Relaxed structures: Ca2Pt3Cu

In Ca2Pt3Cu, every Cu atom was replaced by Zn, Rh or Ag. Each began in the structure of Ca2Pt3Cu, and the atoms and the lattice relaxed within its symmetry.

Ca2Pt3Cu (R-3m), relaxed in optB86b-vdW (VASP):
{"group": "R-3m", "cell": {"a": 5.475, "c": 12.517}, "sites": [["Ca", "6c", 0, 0, 0.3745], ["Cu", "3a", 0, 0, 0], ["Pt", "9d", 0, 0.5, 0.5]]}

Ca2Pt3Cu (R-3m), relaxed in mBEEF (VASP):
{"group": "R-3m", "cell": {"a": 5.424, "c": 12.616}, "sites": [["Ca", "6c", 0, 0, 0.375], ["Cu", "3a", 0, 0, 0], ["Pt", "9d", 0, 0.5, 0.5]]}

Ca2Pt3Zn (R-3m), relaxed in optB86b-vdW (VASP):
{"group": "R-3m", "cell": {"a": 5.554, "c": 12.399}, "sites": [["Ca", "6c", 0, 0, 0.3749], ["Pt", "9d", 0, 0.5, 0.5], ["Zn", "3a", 0, 0, 0]]}

Ca2Pt3Zn (R-3m), relaxed in mBEEF (VASP):
{"group": "R-3m", "cell": {"a": 5.504, "c": 12.512}, "sites": [["Ca", "6c", 0, 0, 0.3756], ["Pt", "9d", 0, 0.5, 0.5], ["Zn", "3a", 0, 0, 0]]}

Ca2Pt3Zn (R-3m), relaxed in HSE06 (our DFT code):
{"group": "R-3m", "cell": {"a": 5.577, "c": 12.402}, "sites": [["Ca", "6c", 0, 0, 0.3746], ["Pt", "9d", 0, 0.5, 0.5], ["Zn", "3a", 0, 0, 0]]}

Ca2Pt3Rh (R-3m), relaxed in optB86b-vdW (VASP):
{"group": "R-3m", "cell": {"a": 5.39, "c": 13.124}, "sites": [["Ca", "6c", 0, 0, 0.3742], ["Pt", "9d", 0, 0.5, 0.5], ["Rh", "3a", 0, 0, 0]]}

Ca2Pt3Rh (R-3m), relaxed in r2SCAN+SOC (our DFT code):
{"group": "R-3m", "cell": {"a": 5.378, "c": 13.142}, "sites": [["Ca", "6c", 0, 0, 0.3744], ["Pt", "9d", 0, 0.5, 0.5], ["Rh", "3a", 0, 0, 0]]}

Ca2Pt3Rh (R-3m), relaxed in mBEEF (VASP):
{"group": "R-3m", "cell": {"a": 5.35, "c": 13.121}, "sites": [["Ca", "6c", 0, 0, 0.3745], ["Pt", "9d", 0, 0.5, 0.5], ["Rh", "3a", 0, 0, 0]]}

Ca2Pt3Ag (R-3m), relaxed in optB86b-vdW (VASP):
{"group": "R-3m", "cell": {"a": 5.482, "c": 13.293}, "sites": [["Ag", "3a", 0, 0, 0], ["Ca", "6c", 0, 0, 0.3772], ["Pt", "9d", 0, 0.5, 0.5]]}

Ca2Pt3Ag (R-3m), relaxed in r2SCAN+SOC (our DFT code):
{"group": "R-3m", "cell": {"a": 5.47, "c": 13.323}, "sites": [["Ag", "3a", 0, 0, 0], ["Ca", "6c", 0, 0, 0.3778], ["Pt", "9d", 0, 0.5, 0.5]]}

Ca2Pt3Ag (R-3m), relaxed in mBEEF (VASP):
{"group": "R-3m", "cell": {"a": 5.439, "c": 13.354}, "sites": [["Ag", "3a", 0, 0, 0], ["Ca", "6c", 0, 0, 0.3778], ["Pt", "9d", 0, 0.5, 0.5]]}

Ca2Pt3Ag (R-3m), held on the lattice of Ca2Pt3Cu, relaxed in r2SCAN (our DFT code):
{"group": "R-3m", "cell": {"a": 5.476, "c": 12.491}, "sites": [["Ag", "3a", 0, 0, 0], ["Ca", "6c", 0, 0, 0.375], ["Pt", "9d", 0, 0.5, 0.5]]}

Ca2Pt3Ag (R-3m), held on the lattice of Ca2Pt3Cu, relaxed in PBEsol (our DFT code):
{"group": "R-3m", "cell": {"a": 5.43, "c": 12.453}, "sites": [["Ag", "3a", 0, 0, 0], ["Ca", "6c", 0, 0, 0.3752], ["Pt", "9d", 0, 0.5, 0.5]]}

Ca2Pt3Ag (R-3m), held on the lattice of Ca2Pt3Cu, relaxed in optB86b-vdW (VASP):
{"group": "R-3m", "cell": {"a": 5.475, "c": 12.517}, "sites": [["Ag", "3a", 0, 0, 0], ["Ca", "6c", 0, 0, 0.3751], ["Pt", "9d", 0, 0.5, 0.5]]}

Ca2Pt3Ag (R-3m), held on the lattice of Ca2Pt3Cu, relaxed in r2SCAN+SOC (our DFT code):
{"group": "R-3m", "cell": {"a": 5.459, "c": 12.526}, "sites": [["Ag", "3a", 0, 0, 0], ["Ca", "6c", 0, 0, 0.3754], ["Pt", "9d", 0, 0.5, 0.5]]}

Ca2Pt3Ag (R-3m), held on the lattice of Ca2Pt3Cu, relaxed in mBEEF (VASP):
{"group": "R-3m", "cell": {"a": 5.424, "c": 12.616}, "sites": [["Ag", "3a", 0, 0, 0], ["Ca", "6c", 0, 0, 0.3756], ["Pt", "9d", 0, 0.5, 0.5]]}

Ca2Pt3Ag (R-3m), held on the lattice of Ca2Pt3Cu, relaxed in HSE06 (our DFT code):
{"group": "R-3m", "cell": {"a": 5.497, "c": 12.539}, "sites": [["Ag", "3a", 0, 0, 0], ["Ca", "6c", 0, 0, 0.375], ["Pt", "9d", 0, 0.5, 0.5]]}
